Relaxed structures: Pm-3m YbHg(111) on F-43m AlSb(111)A

3 cells of YbHg(111) on 4 of AlSb(111)A, with [11-2] along [10-1]; the film is strained by −2.1% and −2.1% in the plane and +1.6% along its normal. The learned potential PET-MAD placed the film on the substrate, for up to three pairs of terminations. DFT then relaxed up to 6 Å on each side of the interface, with the rest of the substrate held and the rest of the film rigid, and the same atoms of each slab alone.

The interface (28 Al, 18 Hg, 28 Sb and 18 Yb atoms), relaxed in r2SCAN+rVV10:
92
Lattice="8.7189 0 0 -4.3594 7.5508 0 0 0 51.2" pbc="T T F"
Sb 4.359 2.458 6.883
Sb -2.126 6.327 6.888
Sb 2.126 6.329 6.891
Al 4.357 0.007 8.051
Al 2.756 4.11 8.122
Al 5.966 4.109 8.124
Al 4.362 6.901 8.124
Sb 0.003 0.021 10.713
Sb 4.361 0.006 10.73
Sb -2.167 3.775 10.714
Sb 2.175 3.778 10.714
Al 2.193 1.262 11.601
Al 6.529 1.259 11.6
Al 4.364 5.043 11.611
Al 0.002 5.053 11.6
Sb 2.18 1.258 14.279
Sb 6.539 1.258 14.279
Sb 0 5.034 14.279
Sb 4.359 5.034 14.279
Al 0 2.517 15.169
Al 4.359 2.517 15.169
Al -2.18 6.292 15.169
Al 2.18 6.292 15.169
Sb 0 2.517 17.839
Sb 4.359 2.517 17.839
Sb -2.18 6.292 17.839
Sb 2.18 6.292 17.839
Al 0 0 18.729
Al 4.359 0 18.729
Al -2.18 3.775 18.729
Al 2.18 3.775 18.729
Sb 0 0 21.398
Sb 4.359 0 21.398
Sb -2.18 3.775 21.398
Sb 2.18 3.775 21.398
Al 2.18 1.258 22.288
Al 6.539 1.258 22.288
Al 0 5.034 22.288
Al 4.359 5.034 22.288
Sb 2.18 1.258 24.958
Sb 6.539 1.258 24.958
Sb 0 5.034 24.958
Sb 4.359 5.034 24.958
Al 4.376 2.515 25.741
Al -0.014 2.526 25.834
Al -2.194 6.282 25.853
Al 2.176 6.295 25.934
Sb 4.417 2.474 28.376
Sb -0.049 2.64 28.51
Sb -2.449 6.323 28.543
Sb 2.199 6.411 28.684
Al 2.269 3.761 29.236
Al 4.143 0.007 29.355
Al 6.453 3.785 29.575
Al -0.067 0.35 29.92
Yb 0.068 5.089 31.283
Hg 2.511 0.138 31.677
Yb 4.719 5.466 31.683
Yb 5.303 1.618 31.792
Sb 2.427 3.134 31.811
Yb 0.094 1.409 33.319
Hg 2.198 6.667 33.287
Hg -2.011 3.831 33.394
Yb -0.872 6.596 34.339
Yb 3.484 3.925 34.466
Hg 5.233 1.48 35.075
Hg 4.912 6.562 35.239
Hg 0.543 3.903 35.304
Yb 2.072 6.527 36.44
Yb 2.124 1.461 36.521
Yb -2.289 3.988 36.459
Hg -0.806 1.48 37.488
Hg 3.553 3.997 37.488
Hg -0.807 6.513 37.488
Yb 5.006 1.48 38.555
Yb 0.647 3.997 38.555
Yb -3.713 6.513 38.555
Hg 2.101 1.482 39.762
Hg -2.259 3.999 39.762
Hg 2.101 6.516 39.762
Yb -0.806 1.48 40.784
Yb 3.553 3.997 40.784
Yb -0.806 6.514 40.784
Hg 5.005 1.48 41.903
Hg 0.646 3.997 41.903
Hg -3.713 6.514 41.903
Yb 2.102 1.482 43.088
Yb -2.257 3.998 43.088
Yb 2.102 6.515 43.088
Hg -0.806 1.478 44.088
Hg 3.553 3.995 44.088
Hg -0.806 6.512 44.088

The strained slab of Pm-3m YbHg(111) alone (18 Hg and 18 Yb atoms), relaxed in r2SCAN+rVV10:
36
Lattice="8.7189 0 0 -4.3594 7.5508 0 0 0 25.6" pbc="T T F"
Yb 4.929 1.455 6.914
Yb 0.572 3.969 6.913
Yb 4.932 6.488 6.913
Hg 2.02 1.447 8.002
Hg 6.381 3.965 8
Hg 2.021 6.48 7.997
Yb 7.829 1.443 9.113
Yb 3.472 3.961 9.113
Yb -0.886 6.478 9.113
Hg 4.926 1.447 10.16
Hg 0.567 3.963 10.153
Hg 4.927 6.481 10.154
Yb 2.014 1.438 11.31
Yb 6.375 3.956 11.308
Yb 2.016 6.471 11.309
Hg 7.828 1.44 12.351
Hg 3.469 3.956 12.351
Hg -0.891 6.473 12.351
Yb 4.922 1.44 13.417
Yb 0.562 3.956 13.417
Yb 4.922 6.473 13.417
Hg 2.017 1.442 14.624
Hg 6.376 3.959 14.624
Hg 2.017 6.476 14.624
Yb 7.828 1.44 15.646
Yb 3.469 3.957 15.646
Yb -0.891 6.474 15.646
Hg 4.921 1.44 16.765
Hg 0.562 3.957 16.765
Hg 4.921 6.474 16.765
Yb 2.018 1.441 17.95
Yb 6.377 3.958 17.95
Yb 2.018 6.475 17.95
Hg 7.828 1.438 18.95
Hg 3.469 3.955 18.95
Hg -0.891 6.472 18.95

The interface (28 Al, 18 Hg, 28 Sb and 18 Yb atoms), relaxed in r2SCAN+rVV10:
92
Lattice="8.7189 0 0 -4.3594 7.5508 0 0 0 50.4" pbc="T T F"
Al 0.002 5.039 6.744
Sb 4.36 2.517 7.479
Sb 0.002 2.628 7.854
Sb -2.088 6.24 7.857
Sb 2.092 6.245 7.854
Al 0.003 0.008 8.412
Al 4.361 0.185 8.735
Al 2.34 3.688 8.73
Al 6.38 3.685 8.73
Sb 0.001 0 11.187
Sb 4.36 0.008 11.384
Sb 2.188 3.77 11.38
Sb 6.532 3.77 11.38
Al 2.18 1.258 12.206
Al 6.539 1.258 12.206
Al 0 5.034 12.206
Al 4.359 5.034 12.206
Sb 2.18 1.258 14.876
Sb 6.539 1.258 14.876
Sb 0 5.034 14.876
Sb 4.359 5.034 14.876
Al 0 2.517 15.766
Al 4.359 2.517 15.766
Al -2.18 6.292 15.766
Al 2.18 6.292 15.766
Sb 0 2.517 18.435
Sb 4.359 2.517 18.435
Sb -2.18 6.292 18.435
Sb 2.18 6.292 18.435
Al 0 0 19.325
Al 4.359 0 19.325
Al -2.18 3.775 19.325
Al 2.18 3.775 19.325
Sb 0 0 21.995
Sb 4.359 0 21.995
Sb -2.18 3.775 21.995
Sb 2.18 3.775 21.995
Al 2.18 1.258 22.885
Al 6.539 1.258 22.885
Al 0 5.034 22.885
Al 4.359 5.034 22.885
Sb 2.109 1.278 25.55
Sb 4.406 5.085 25.549
Sb 6.564 1.185 25.553
Sb -0.007 5.031 25.57
Al 4.362 2.517 26.194
Al -0.062 2.541 26.523
Al 2.183 6.219 26.515
Al -2.132 6.337 26.515
Sb 4.367 2.524 28.843
Sb -0.285 2.432 29.196
Sb 2.374 6.084 29.191
Sb -2.138 6.58 29.184
Al 4.638 0.056 29.927
Al 2.078 3.484 29.929
Al 6.335 4.018 29.936
Yb 4.346 7.539 31.107
Yb -0.01 5.033 31.393
Yb 4.36 2.515 31.837
Hg 1.438 2.549 32.61
Hg -2.867 4.998 32.637
Hg 1.394 7.511 32.626
Yb 7.263 2.493 33.689
Yb 2.899 5.026 33.674
Yb -1.476 7.55 33.684
Hg -0.019 5.02 34.631
Hg 4.343 7.529 34.691
Hg 4.35 2.499 34.857
Yb 1.419 2.507 35.858
Yb -2.904 5.038 35.851
Yb 1.452 7.52 35.852
Hg 7.256 2.507 36.898
Hg 2.896 5.024 36.898
Hg -1.463 7.541 36.898
Yb 4.349 2.507 37.965
Yb -0.01 5.024 37.965
Yb 4.349 7.541 37.965
Hg 1.444 2.51 39.172
Hg 5.803 5.027 39.172
Hg 1.444 7.544 39.172
Yb 7.256 2.508 40.194
Yb 2.896 5.025 40.194
Yb -1.463 7.542 40.194
Hg 4.349 2.508 41.313
Hg -0.011 5.025 41.313
Hg 4.349 7.542 41.313
Yb 1.445 2.509 42.498
Yb 5.805 5.026 42.498
Yb 1.445 7.543 42.498
Hg 7.256 2.506 43.498
Hg 2.896 5.023 43.498
Hg -1.463 7.54 43.498

The interface (28 Al, 18 Hg, 28 Sb and 18 Yb atoms), relaxed in r2SCAN+rVV10:
92
Lattice="8.7189 0 0 -4.3594 7.5508 0 0 0 51.2" pbc="T T F"
Sb 4.359 2.458 6.745
Sb -2.126 6.327 6.75
Sb 2.126 6.329 6.753
Al 4.357 0.007 7.913
Al 2.756 4.11 7.984
Al 5.966 4.109 7.986
Al 4.362 6.901 7.986
Sb 0.003 0.021 10.575
Sb 4.361 0.006 10.593
Sb -2.167 3.775 10.576
Sb 2.175 3.778 10.576
Al 2.193 1.262 11.463
Al 6.529 1.259 11.462
Al 4.364 5.043 11.473
Al 0.002 5.053 11.462
Sb 2.18 1.258 14.141
Sb 6.539 1.258 14.141
Sb 0 5.034 14.141
Sb 4.359 5.034 14.141
Al 0 2.517 15.031
Al 4.359 2.517 15.031
Al -2.18 6.292 15.031
Al 2.18 6.292 15.031
Sb 0 2.517 17.701
Sb 4.359 2.517 17.701
Sb -2.18 6.292 17.701
Sb 2.18 6.292 17.701
Al 0 0 18.591
Al 4.359 0 18.591
Al -2.18 3.775 18.591
Al 2.18 3.775 18.591
Sb 0 0 21.26
Sb 4.359 0 21.26
Sb -2.18 3.775 21.26
Sb 2.18 3.775 21.26
Al 2.18 1.258 22.15
Al 6.539 1.258 22.15
Al 0 5.034 22.15
Al 4.359 5.034 22.15
Sb 2.18 1.258 24.82
Sb 6.539 1.258 24.82
Sb 0 5.034 24.82
Sb 4.359 5.034 24.82
Al -0.009 2.503 25.694
Al 4.379 2.519 25.702
Al -2.181 6.293 25.744
Al 2.169 6.31 25.705
Sb -0.028 2.413 28.364
Sb 4.477 2.569 28.377
Sb -2.188 6.308 28.432
Sb 2.083 6.392 28.381
Al 2.177 3.791 28.912
Al 4.263 0.101 29.434
Al -2.061 3.823 29.431
Al 4.328 7.461 29.436
Sb 2.147 3.75 31.553
Hg 3.922 1.064 31.92
Hg -1.058 3.572 31.919
Hg 3.629 6.673 31.911
Yb 4.932 3.932 32.935
Yb 0.637 6.09 32.941
Yb 0.922 1.283 32.988
Hg 6.51 1.248 33.661
Hg -2.195 6.275 34.204
Hg 2.163 3.766 34.574
Yb 3.759 1.203 35.238
Yb -0.856 3.66 35.23
Yb 3.582 6.437 35.226
Hg 0.773 1.263 36.329
Hg 5.027 3.816 36.309
Hg 0.681 6.216 36.311
Yb 6.518 1.247 37.451
Yb 2.159 3.764 37.451
Yb -2.201 6.281 37.451
Hg 3.612 1.247 38.518
Hg -0.748 3.764 38.518
Hg 3.612 6.281 38.518
Yb 0.707 1.246 39.667
Yb 5.067 3.763 39.667
Yb 0.707 6.28 39.667
Hg 6.52 1.248 40.879
Hg 2.161 3.765 40.879
Hg -2.198 6.282 40.879
Yb 3.612 1.247 41.884
Yb -0.747 3.764 41.884
Yb 3.612 6.28 41.884
Hg 0.707 1.249 42.981
Hg 5.066 3.766 42.981
Hg 0.707 6.283 42.981
Yb 6.519 1.248 44.256
Yb 2.159 3.765 44.256
Yb -2.2 6.282 44.256

The strained slab of Pm-3m YbHg(111) alone (18 Hg and 18 Yb atoms), relaxed in r2SCAN+rVV10:
36
Lattice="8.7189 0 0 -4.3594 7.5508 0 0 0 25.6" pbc="T T F"
Hg 3.81 1.276 6.879
Hg -0.83 3.616 6.869
Hg 3.534 6.464 6.88
Yb 0.884 1.272 7.786
Yb 5.002 3.934 7.787
Yb 0.634 6.161 7.779
Hg 6.53 1.268 8.656
Hg 2.172 3.779 9
Hg -2.194 6.3 9.005
Yb 3.702 1.264 9.982
Yb -0.777 3.712 9.98
Yb 3.58 6.367 9.982
Hg 0.757 1.265 11.063
Hg 5.055 3.818 11.063
Hg 0.696 6.266 11.054
Yb 6.527 1.264 12.182
Yb 2.168 3.781 12.182
Yb -2.192 6.298 12.182
Hg 3.621 1.264 13.249
Hg -0.738 3.781 13.249
Hg 3.621 6.298 13.249
Yb 0.716 1.263 14.398
Yb 5.076 3.78 14.398
Yb 0.716 6.297 14.398
Hg 6.53 1.265 15.609
Hg 2.17 3.782 15.609
Hg -2.189 6.299 15.609
Yb 3.621 1.264 16.614
Yb -0.738 3.781 16.614
Yb 3.621 6.297 16.614
Hg 0.716 1.266 17.711
Hg 5.075 3.783 17.711
Hg 0.716 6.3 17.711
Yb 6.528 1.265 18.986
Yb 2.169 3.782 18.986
Yb -2.191 6.299 18.986
